Relaxed structures from a DFT study of the aqueous cleavage of the Si-H bond of Si(SiH3)(OH)2-H (a cluster model of silicon) by F⁻; 3 further explicit waters

They can include metastable forms and fragments. Learned potentials proposed many of the starting structures.

The reactants' complex (1 F, 12 H, 5 O and 2 Si atoms, charge -1, singlet), relaxed in B3LYP-D4 in a continuum of water:
20
pbc="F F F"
O 0.882 1.844 0.673
Si -0.143 1.096 1.725
O -1.622 0.777 1.088
Si 0.844 -0.861 2.598
H -0.368 2.075 2.818
F -1.855 -0.688 -0.956
O 1.376 0.66 -1.679
O -1.181 1.198 -2.627
O 0.401 -1.92 -1.321
H 1.115 1.382 -0.182
H -1.712 0.162 0.288
H 1.1 -1.892 1.555
H 2.149 -0.551 3.247
H -0.034 -1.48 3.631
H 0.553 0.954 -2.137
H 1.201 -0.3 -1.531
H -1.371 0.907 -3.531
H -1.509 0.462 -2.038
H 0.666 -2.317 -0.479
H -0.492 -1.507 -1.144

The products' complex (1 F, 12 H, 5 O and 2 Si atoms, charge -1, singlet), relaxed in B3LYP-D4 in a continuum of water:
20
pbc="F F F"
O 0.259 -0.56 -1.37
Si -0.308 -1.573 -0.294
O 0.641 -1.808 1.037
Si -2.505 -1.094 0.385
H 0.009 2.426 0.934
F -0.401 -3.103 -0.901
O 2.409 0.87 -0.934
O 2.31 0.236 1.702
O -1.22 1.561 -2.013
H -1.192 2.112 -1.218
H 1.221 -1.057 1.328
H -3.035 -2.121 1.326
H -3.444 -1.025 -0.769
H -2.566 0.219 1.086
H 1.604 0.296 -1.144
H 3.153 0.442 -1.382
H 2.428 0.554 0.769
H 1.841 0.954 2.154
H -0.67 0.759 -1.773
H -0.535 1.913 1.078

An intermediate (1 F, 12 H, 5 O and 2 Si atoms, charge -1, singlet), relaxed in B3LYP-D4 in a continuum of water:
20
pbc="F F F"
O -1.141 -1.539 0.895
Si -1.434 -0.024 0.159
O -0.146 0.749 1.137
Si -0.34 0.506 -1.862
H -2.508 0.805 0.778
F -2.686 -0.79 -0.872
O 0.336 3.39 0.623
O 2.422 -0.207 0.813
O 1.276 -2.762 0.385
H -1.781 -2.207 0.605
H -0.311 0.719 2.093
H 0.938 1.266 -1.752
H -0.022 -0.749 -2.609
H -1.226 1.302 -2.763
H 0.17 2.43 0.799
H 1.075 3.398 -0.002
H 1.531 0.2 0.935
H 2.199 -1.145 0.631
H 1.253 -2.995 -0.555
H 0.396 -2.347 0.561

An intermediate (1 F, 12 H, 5 O and 2 Si atoms, charge -1, singlet), relaxed in B3LYP-D4 in a continuum of water:
20
pbc="F F F"
O 0.159 0.375 -1.929
Si -0.19 1.683 -1.018
O 0.908 1.998 0.143
Si -2.406 1.687 -0.235
H -0.917 -1.101 1.426
F -0.023 2.927 -2.051
O 2.655 -1.755 0.211
O 1.257 0.046 1.885
O 0.04 -1.922 -0.599
H 1.874 -0.559 1.415
H 1.07 1.288 0.841
H -2.446 1.88 1.237
H -3.164 2.8 -0.87
H -3.085 0.411 -0.575
H 2.965 -2.565 0.642
H 1.758 -1.977 -0.14
H 0.093 -0.527 -1.499
H 0.363 -0.416 1.774
H -0.425 -1.612 0.285
H -0.486 -2.662 -0.94

A reactant or product on its own (6 H, 2 O and 2 Si atoms, singlet), relaxed in B3LYP-D4 in a continuum of water:
10
pbc="F F F"
O -0.58 -1.739 -0.447
Si -0.658 -0.163 0.062
O -0.784 -0.036 1.71
Si 1.394 0.815 -0.506
H -1.4 -2.255 -0.507
H -1.851 0.473 -0.554
H -1.647 -0.178 2.13
H 1.439 2.221 -0.027
H 2.509 0.057 0.121
H 1.578 0.806 -1.981

A reactant or product on its own (1 F, 5 H, 2 O and 2 Si atoms, singlet), relaxed in B3LYP-D4 in a continuum of water:
10
pbc="F F F"
O 0.331 1.494 -1.264
Si 0.464 0.542 0.054
O 1.952 -0.144 0.024
F 0.404 1.48 1.383
Si -1.332 -0.949 0.129
H 1.057 2.082 -1.532
H 2.245 -0.704 0.761
H -2.608 -0.197 0.234
H -1.338 -1.775 -1.104
H -1.175 -1.828 1.315
